Relaxed surfaces of ThNPaC (P4/mmm)

Miller indices refer to the conventional cell with roughly a = 3.6 Å, c = 5.1 Å. A slab's termination, or an adsorbate's site, needn't be the most stable one. Unless it was free, the lattice is the bulk crystal's, which may come from another functional.

A (001) slab (3 C, 3 N, 3 Pa and 3 Th atoms, net moment 0.1 μB), relaxed in r2SCAN with the first 4 atoms held:
12
Lattice="3.6197 0 0 0 3.6197 0 0 0 28.6189" pbc="T T F"
C 0 0 13.01
Pa 1.81 1.81 13.01
Th 0 0 15.609
N 1.81 1.81 15.609
C 0 0 7.852
Pa 1.81 1.81 7.899
N 1.81 1.81 10.309
Th 0 0 10.429
Pa 1.81 1.81 18.111
C 0 0 18.329
N 1.81 1.81 20.515
Th 0 0 20.689

A (110) slab (4 C, 4 N, 4 Pa and 4 Th atoms), relaxed in r2SCAN:
16
Lattice="5.1191 0 0 0 5.1995 0 0 0 23.2986" pbc="T T F"
Th 0 0 7.846
N 2.56 0 7.915
Pa 2.56 2.6 7.949
C 0 2.6 8.028
N 0 0 10.206
C 2.56 2.6 10.225
Th 2.56 0 10.434
Pa 0 2.6 10.415
Th 0 0 12.865
Pa 2.56 2.6 12.884
N 2.56 0 13.092
C 0 2.6 13.074
Pa 0 2.6 15.349
C 2.56 2.6 15.27
N 0 0 15.383
Th 2.56 0 15.453
